Relaxed structures: Pnma GeSe(100) on Pnma PbCl2(001)

2 cells of GeSe(100) on 1 of PbCl2(001), with [001] along [010]; the film is strained by −0.1% and −1.0% in the plane and +0.4% along its normal. The learned potential PET-MAD placed the film on the substrate, for up to three pairs of terminations. DFT then relaxed up to 6 Å on each side of the interface, with the rest of the substrate held and the rest of the film rigid, and the same atoms of each slab alone.

The interface (16 Cl, 20 Ge, 8 Pb and 20 Se atoms), relaxed in r2SCAN+rVV10:
64
Lattice="4.524 0 0 0 7.5669 0 0 0 57.6" pbc="T T F"
Cl 3.391 7.47 6.76
Cl 1.132 2.604 7.414
Pb 1.129 5.754 7.515
Pb 3.393 1.765 8.947
Cl 3.39 4.725 8.952
Cl 1.132 7.31 9.737
Cl 1.133 3.644 11.35
Pb 3.393 5.584 11.929
Cl 3.393 1.077 12.127
Cl 1.131 6.49 13.485
Pb 1.131 1.983 13.682
Cl 3.393 3.947 14.274
Cl 3.393 0.163 15.864
Pb 1.131 5.766 16.456
Cl 1.131 2.707 16.654
Cl 3.393 4.86 18.012
Pb 3.393 1.801 18.209
Cl 1.129 7.412 18.8
Cl 1.131 3.515 20.384
Pb 3.384 5.596 21.071
Cl 3.396 0.986 21.2
Pb 1.161 1.966 22.668
Cl 1.126 6.411 22.664
Cl 3.377 3.767 23.219
Ge 3.417 5.711 26.012
Ge 3.42 1.921 26.088
Se 0.626 0.042 26.237
Se 0.62 3.811 26.243
Se 2.888 1.928 28.546
Se 2.893 5.709 28.51
Ge 1.173 0.023 28.733
Ge 1.166 3.828 28.732
Ge 0.145 1.939 31.524
Ge 0.145 5.722 31.524
Se 2.969 0.04 31.79
Se 2.969 3.823 31.79
Se 0.706 1.932 34.028
Se 0.706 5.715 34.028
Ge 2.405 0.045 34.295
Ge 2.405 3.829 34.295
Ge 3.453 1.92 37.003
Ge 3.453 5.704 37.003
Se 0.627 0.036 37.267
Se 0.627 3.819 37.267
Se 2.887 1.927 39.505
Se 2.887 5.711 39.505
Ge 1.188 0.028 39.77
Ge 1.188 3.812 39.77
Ge 0.145 1.939 42.478
Ge 0.145 5.722 42.478
Se 2.969 0.04 42.744
Se 2.969 3.823 42.744
Se 0.706 1.932 44.982
Se 0.706 5.715 44.982
Ge 2.405 0.045 45.248
Ge 2.405 3.829 45.248
Ge 3.462 1.934 48.089
Ge 3.462 5.718 48.089
Se 0.654 0.041 48.294
Se 0.654 3.825 48.294
Se 2.904 1.931 50.569
Se 2.904 5.714 50.569
Ge 1.187 0.039 50.771
Ge 1.187 3.822 50.771

The strained slab of Pnma GeSe(100) alone (20 Ge and 20 Se atoms), relaxed in r2SCAN+rVV10:
40
Lattice="4.524 0 0 0 7.5669 0 0 0 38.4" pbc="T T F"
Ge 3.416 1.916 6.816
Ge 3.416 5.699 6.816
Se 0.609 0.025 7.019
Se 0.609 3.808 7.019
Se 2.884 1.92 9.292
Se 2.884 5.704 9.292
Ge 1.168 0.03 9.5
Ge 1.168 3.813 9.5
Ge 0.109 1.924 12.338
Ge 0.109 5.707 12.338
Se 2.933 0.025 12.603
Se 2.933 3.808 12.603
Se 0.67 1.917 14.842
Se 0.67 5.7 14.842
Ge 2.368 0.03 15.108
Ge 2.368 3.814 15.108
Ge 3.417 1.905 17.816
Ge 3.417 5.689 17.816
Se 0.591 0.021 18.08
Se 0.591 3.804 18.08
Se 2.851 1.912 20.318
Se 2.851 5.696 20.318
Ge 1.152 0.013 20.584
Ge 1.152 3.797 20.584
Ge 0.109 1.924 23.291
Ge 0.109 5.707 23.291
Se 2.933 0.025 23.557
Se 2.933 3.808 23.557
Se 0.67 1.917 25.796
Se 0.67 5.7 25.796
Ge 2.368 0.03 26.062
Ge 2.368 3.814 26.062
Ge 3.426 1.919 28.902
Ge 3.426 5.703 28.902
Se 0.618 0.026 29.107
Se 0.618 3.809 29.107
Se 2.868 1.916 31.383
Se 2.868 5.699 31.383
Ge 1.15 0.024 31.584
Ge 1.15 3.807 31.584
